Relaxed crystal structures

PtSn (P63/mmc), relaxed in PBE:
{"group": "P6_3/mmc", "cell": {"a": 4.184, "c": 5.51}, "sites": [["Pt", "2a", 0, 0, 0], ["Sn", "2c", "1/3", "2/3", 0.25]]}
